Relaxed surfaces of UWC2 (Pnma)

Miller indices refer to the conventional cell with roughly a = 5.6 Å, b = 3.3 Å, c = 11.0 Å. A slab's termination, or an adsorbate's site, needn't be the most stable one. Unless it was free, the lattice is the bulk crystal's, which may come from another functional.

A (111) slab (48 C, 24 U and 24 W atoms), relaxed in RPBE:
96
Lattice="12.4518 0 0 5.1365 11.9895 0 0 0 25.4244" pbc="T T F"
C 12.288 5.23 8.037
C 14.857 11.225 8.037
U 11.208 0.549 8.777
U 13.777 6.543 8.777
C 10.683 2.948 9.009
C 13.251 8.943 9.009
W 12.692 3.482 9.072
W 15.26 9.477 9.072
U 10.379 5.317 9.409
U 12.947 11.312 9.409
W 8.762 2.501 9.687
W 11.33 8.496 9.687
C 0.767 1.527 9.871
C 6.785 1.564 9.861
C 3.336 7.522 9.871
C 9.354 7.559 9.861
C 8.115 4.494 10.044
C 14.29 4.574 9.984
C 10.683 10.489 10.044
C 16.858 10.569 9.984
U 4.681 0.676 10.473
C 9.595 0.753 10.467
U 7.249 6.671 10.473
C 12.164 6.748 10.467
W 6.319 3.425 10.747
W 8.887 9.42 10.747
C 4.254 3.038 10.793
C 6.822 9.032 10.793
W 2.1 2.695 11.098
U 3.735 5.461 11.128
W 4.668 8.689 11.098
U 6.303 11.456 11.128
U 11.22 2.287 11.523
U 13.789 8.282 11.523
W 12.872 5.09 11.567
W 15.44 11.085 11.567
C 10.776 4.719 11.839
C 13.344 10.714 11.839
C 2.839 0.947 12.104
W 8.765 4.224 12.149
C 5.408 6.942 12.104
W 11.333 10.218 12.149
U 7.85 1.069 12.216
U 10.419 7.063 12.216
C 5.626 0.241 12.66
C 11.723 0.298 12.693
C 13.181 3.223 12.731
C 8.194 6.236 12.66
C 14.291 6.293 12.693
C 15.749 9.218 12.731
C 6.826 3.28 12.764
C 9.395 9.275 12.764
U 4.601 2.453 13.208
U 7.17 8.447 13.208
C 9.612 2.574 13.321
W 6.255 5.292 13.276
C 12.181 8.569 13.321
W 8.823 11.287 13.276
C 4.244 4.797 13.585
C 6.813 10.791 13.585
U 1.231 1.234 13.901
W 2.148 4.426 13.857
U 3.8 7.229 13.901
W 4.716 10.421 13.857
W 10.352 0.827 14.327
U 11.285 4.055 14.296
W 12.92 6.821 14.327
U 13.854 10.05 14.296
C 8.198 0.484 14.631
C 10.767 6.478 14.631
W 6.133 0.096 14.678
W 8.701 6.091 14.678
C 2.857 2.768 14.958
U 7.771 2.845 14.951
C 5.425 8.763 14.958
U 10.339 8.84 14.951
C 13.182 4.942 15.44
C 6.905 5.022 15.381
C 15.75 10.937 15.44
C 9.473 11.017 15.381
C 5.666 1.957 15.563
C 11.685 1.994 15.554
C 8.235 7.952 15.563
C 14.253 7.989 15.554
W 3.69 1.02 15.738
W 6.258 7.015 15.738
U 4.641 4.199 16.015
U 7.21 10.194 16.015
W 12.212 0.039 16.353
C 1.769 0.573 16.416
W 14.78 6.034 16.353
C 4.337 6.568 16.416
U 13.695 2.973 16.647
U 16.263 8.967 16.647
C 2.732 4.286 17.388
C 5.3 10.28 17.388

A (111) slab with H added as an adsorbate (48 C, 1 H, 24 U and 24 W atoms), relaxed in RPBE with the first 68 atoms held:
97
Lattice="12.4518 0 0 5.1365 11.9895 0 0 0 25.4244" pbc="T T F"
C 12.288 5.23 6.787
C 14.857 11.225 6.787
U 11.208 0.549 7.527
U 13.777 6.543 7.527
C 10.683 2.948 7.759
W 12.692 3.482 7.822
C 13.251 8.943 7.759
W 15.26 9.477 7.822
U 10.379 5.317 8.159
U 12.947 11.312 8.159
W 8.762 2.501 8.437
W 11.33 8.496 8.437
C 0.767 1.527 8.621
C 6.785 1.564 8.611
C 3.336 7.522 8.621
C 9.354 7.559 8.611
C 14.29 4.574 8.734
C 16.858 10.569 8.734
C 8.115 4.494 8.794
C 10.683 10.489 8.794
U 4.681 0.676 9.223
C 9.595 0.753 9.217
U 7.249 6.671 9.223
C 12.164 6.748 9.217
C 4.254 3.038 9.543
W 6.319 3.425 9.497
C 6.822 9.032 9.543
W 8.887 9.42 9.497
W 2.1 2.695 9.848
W 4.668 8.689 9.848
U 3.735 5.461 9.878
U 6.303 11.456 9.878
U 11.22 2.287 10.273
W 12.872 5.09 10.317
U 13.789 8.282 10.273
W 15.44 11.085 10.317
C 10.776 4.719 10.589
C 13.344 10.714 10.589
C 2.839 0.947 10.854
W 8.765 4.224 10.899
C 5.408 6.942 10.854
W 11.333 10.218 10.899
U 7.85 1.069 10.966
U 10.419 7.063 10.966
C 5.626 0.241 11.41
C 11.723 0.298 11.443
C 8.194 6.236 11.41
C 14.291 6.293 11.443
C 13.181 3.223 11.481
C 6.826 3.28 11.514
C 15.749 9.218 11.481
C 9.395 9.275 11.514
U 4.601 2.453 11.958
W 6.255 5.292 12.026
U 7.17 8.447 11.958
W 8.823 11.287 12.026
C 9.612 2.574 12.071
C 12.181 8.569 12.071
C 4.244 4.797 12.335
C 6.813 10.791 12.335
W 2.148 4.426 12.607
W 4.716 10.421 12.607
U 1.231 1.234 12.651
U 3.8 7.229 12.651
U 11.285 4.055 13.046
U 13.854 10.05 13.046
W 10.352 0.827 13.077
W 12.92 6.821 13.077
W 6.128 0.102 13.429
C 8.195 0.485 13.382
W 8.702 6.092 13.428
C 10.768 6.48 13.382
C 2.849 2.774 13.717
U 7.772 2.847 13.701
C 5.425 8.762 13.707
U 10.341 8.844 13.701
C 6.907 5.029 14.13
C 9.47 11.024 14.133
C 13.184 4.937 14.187
C 15.746 10.933 14.188
C 5.661 1.968 14.315
C 11.673 1.989 14.307
C 8.239 7.955 14.315
C 14.249 7.991 14.312
W 3.686 1.031 14.493
W 6.266 7.025 14.494
U 4.649 4.227 14.703
U 7.209 10.203 14.761
W 12.207 0.028 15.103
W 14.803 6.036 15.088
C 1.762 0.582 15.177
C 4.352 6.581 15.192
U 13.637 2.959 15.377
U 16.262 8.963 15.396
C 5.291 10.278 16.144
C 2.596 4.369 16.344
H 3.012 4.203 17.362
